Relaxed point defects in Ba2ZrO4 (I4/mmm)

Each is one defect in a periodic cell, named by the atoms that it adds and removes. Nearby atoms may have rearranged, and its site needn't be the most stable one. Unless it was free, the lattice is the bulk crystal's, which may come from another functional.

One interstitial Br atom (Ba18BrO36Zr9, charge -1), loosely relaxed in r2SCAN:
64
Lattice="-6.2947 -6.2947 -6.7371 -6.2947 6.2947 -6.7371 6.2947 -6.2947 -6.7371" pbc="T T T"
O -6.292 -6.21 -18.148
O -8.409 -4.178 -15.65
O -4.168 -8.347 -15.617
O -4.132 -4.191 -15.578
Ba -6.278 -6.206 -15.479
Ba -2.116 -6.2 -15.468
Ba -6.267 -2.164 -15.472
Ba -2.114 -2.163 -15.474
O -6.33 -4.189 -13.682
O -0.056 -10.475 -13.511
O -2.112 -8.439 -13.537
Zr -8.408 -4.18 -13.5
O -4.202 -2.07 -13.455
O -0.025 -2.067 -13.459
O -4.18 -6.292 -13.436
O -0.049 -6.29 -13.437
Zr -4.207 -4.183 -13.379
Zr -0.017 -4.18 -13.383
O -2.113 -4.15 -13.398
O -8.409 -2.099 -13.352
Ba -2.113 -6.745 -11.468
Ba -10.441 -2.036 -11.536
Ba -6.376 -2.035 -11.537
Ba -2.117 -1.631 -11.504
O 0.006 -8.456 -11.404
O -4.811 -4.17 -11.438
O 0.578 -4.169 -11.437
O -8.407 0.125 -11.442
O -4.221 0.09 -11.411
Br -2.11 -4.201 -10.239
O 2.135 -6.297 -8.889
O -6.359 -2.053 -8.881
O -2.108 -1.55 -8.851
O -2.105 -6.831 -8.839
Ba -4.568 -4.172 -8.781
Ba 0.344 -4.177 -8.775
Ba 4.179 -4.182 -8.76
O -6.393 2.105 -8.842
Ba -4.241 0.094 -8.741
Ba -4.247 4.133 -8.736
O -2.109 -4.18 -6.996
Zr -2.112 -6.273 -6.882
Zr -2.113 -2.087 -6.883
O -4.193 2.109 -6.944
Zr -6.298 -6.284 -6.79
Zr 2.073 -6.285 -6.789
O -4.221 -6.24 -6.825
O -0.004 -6.241 -6.819
O 4.182 -6.228 -6.814
O 2.131 -4.18 -6.774
Zr -6.3 -2.078 -6.783
O -4.223 -2.112 -6.824
O -0.002 -2.112 -6.817
Zr 2.075 -2.079 -6.781
O -2.114 0.03 -6.627
Ba -4.159 -4.181 -4.803
Ba -0.061 -4.18 -4.803
Ba 4.184 -4.198 -4.799
Ba -4.143 -0.02 -4.801
Ba -0.084 -0.022 -4.801
O -2.113 -2.195 -4.706
O 2.067 -2.161 -4.665
O -2.116 2.106 -4.643
O -0.061 -0.001 -2.151

One interstitial Br atom (Ba18BrO36Zr9, charge +1), loosely relaxed in r2SCAN:
64
Lattice="-6.2947 -6.2947 -6.7371 -6.2947 6.2947 -6.7371 6.2947 -6.2947 -6.7371" pbc="T T T"
Zr -6.298 -6.233 -20.103
O -8.387 -4.17 -15.556
O -4.211 -4.164 -15.559
Ba -2.116 -6.299 -15.414
Ba -10.433 -2.121 -15.407
Ba -6.302 -2.117 -15.433
Ba -2.163 -2.126 -15.41
O -2.094 -8.47 -13.517
O -4.18 -6.319 -13.474
O -2.09 -4.184 -13.516
O -0.003 -6.303 -13.428
O -6.298 -4.237 -13.359
Zr -4.189 -4.225 -13.447
O -8.392 -2.127 -13.396
O -4.207 -2.127 -13.402
Zr -8.379 -0.053 -13.371
Zr -4.217 -0.053 -13.371
O -6.298 -0.05 -13.373
Zr -0.005 -8.452 -13.33
O -0.01 -10.513 -12.94
Ba -6.296 -2.063 -11.578
Ba -2.052 -6.317 -11.516
Ba -2.049 -2.122 -11.494
Ba -6.301 -6.237 -11.446
O -4.039 -4.291 -11.376
O -0.003 -4.12 -11.36
O -4.145 -8.381 -11.314
O 0 -8.218 -11.331
O -0.002 -0.226 -11.329
O -8.436 -0.033 -11.31
O -4.154 -0.035 -11.308
Br -6.296 -3.699 -9.018
O -6.299 -1.714 -8.913
O -6.293 2.041 -8.851
O -1.983 -6.409 -8.796
O 1.973 -6.403 -8.796
O -6.294 -5.807 -8.821
Ba -3.537 -4.337 -8.818
Ba 3.535 -4.335 -8.809
O -1.976 -2.158 -8.799
O 1.966 -2.164 -8.799
Ba -4.191 -0.007 -8.675
Ba -0.002 -0.036 -8.685
Ba -0.001 -4.201 -8.648
O -6.296 4.248 -6.891
O -4.187 -6.276 -6.761
O 4.181 -6.286 -6.764
O -4.209 -2.184 -6.778
Zr -6.298 2.1 -6.762
O -4.211 2.112 -6.772
Zr -2.087 -2.091 -6.665
Zr 2.079 -2.09 -6.665
O -2.125 -0.024 -6.739
Zr -2.113 2.07 -6.707
O -1.997 -4.224 -6.647
O 1.991 -4.224 -6.643
O -0.004 -2.057 -6.616
Ba -4.246 -0.022 -4.777
Ba -4.252 4.178 -4.753
Ba -4.112 -4.223 -4.695
Ba -0.006 -4.194 -4.7
Ba 4.105 -4.217 -4.697
O -2.156 -2.089 -4.577
O -2.26 1.998 -4.634

One interstitial Br atom (Ba18BrO36Zr9, atomic moments summing to 0.9 μB), loosely relaxed in r2SCAN:
64
Lattice="-6.2947 -6.2947 -6.7371 -6.2947 6.2947 -6.7371 6.2947 -6.2947 -6.7371" pbc="T T T"
O -6.269 -6.148 -18.141
O -4.211 -8.326 -15.626
O -8.385 -4.18 -15.614
O -4.322 -4.181 -15.566
Ba -2.105 -6.28 -15.483
Ba -2.108 -2.078 -15.483
Ba -6.28 -6.202 -15.429
Ba -6.282 -2.16 -15.433
O -2.102 -4.183 -13.825
O -2.111 -8.491 -13.555
Zr -8.407 -4.18 -13.465
O -6.298 -4.181 -13.529
Zr -4.145 -4.182 -13.481
Zr -0.062 -4.18 -13.455
O -4.152 -6.29 -13.421
O -0.066 -6.294 -13.433
O -8.407 -2.093 -13.381
O -4.149 -2.074 -13.417
O -0.068 -2.067 -13.433
Ba -10.485 -2.068 -11.527
Ba -6.347 -2.039 -11.526
O 0.023 -8.511 -11.404
Ba -2.097 -6.969 -11.392
O -8.408 -4.179 -11.364
O -4.725 -4.185 -11.374
O 0.438 -4.181 -11.385
Ba -2.095 -1.395 -11.388
O -8.405 0.112 -11.402
O -4.226 0.15 -11.406
Br -2.224 -4.17 -10.904
O 2.081 -6.333 -8.889
O -6.3 -2.04 -8.888
O -2.094 -6.617 -8.829
Ba 4.18 -4.18 -8.765
O -2.094 -1.74 -8.826
O -6.187 2.117 -8.84
Ba -4.333 -4.179 -8.695
Ba 0.06 -4.181 -8.75
Ba -4.235 0.097 -8.694
Ba -4.232 4.132 -8.698
O -2.115 -4.181 -6.974
O 2.055 -4.182 -6.86
Zr -6.283 -6.268 -6.809
O -4.212 -6.264 -6.787
Zr -2.113 -6.284 -6.795
O -0.011 -6.268 -6.78
Zr 2.057 -6.267 -6.814
O 4.184 -6.164 -6.816
O -6.292 -4.181 -6.833
Zr -6.282 -2.093 -6.808
O -4.211 -2.1 -6.785
Zr -2.112 -2.077 -6.794
O -0.01 -2.096 -6.78
Zr 2.057 -2.096 -6.814
O -4.206 2.114 -6.819
O -2.112 0.028 -6.643
Ba -4.192 -4.182 -4.769
Ba -0.024 -4.184 -4.775
Ba 4.178 -4.18 -4.818
Ba -4.19 -0.006 -4.79
Ba -0.052 -0.034 -4.79
O -2.106 -2.179 -4.663
O 2.069 -2.221 -4.669
O -0.005 -0.029 -2.151
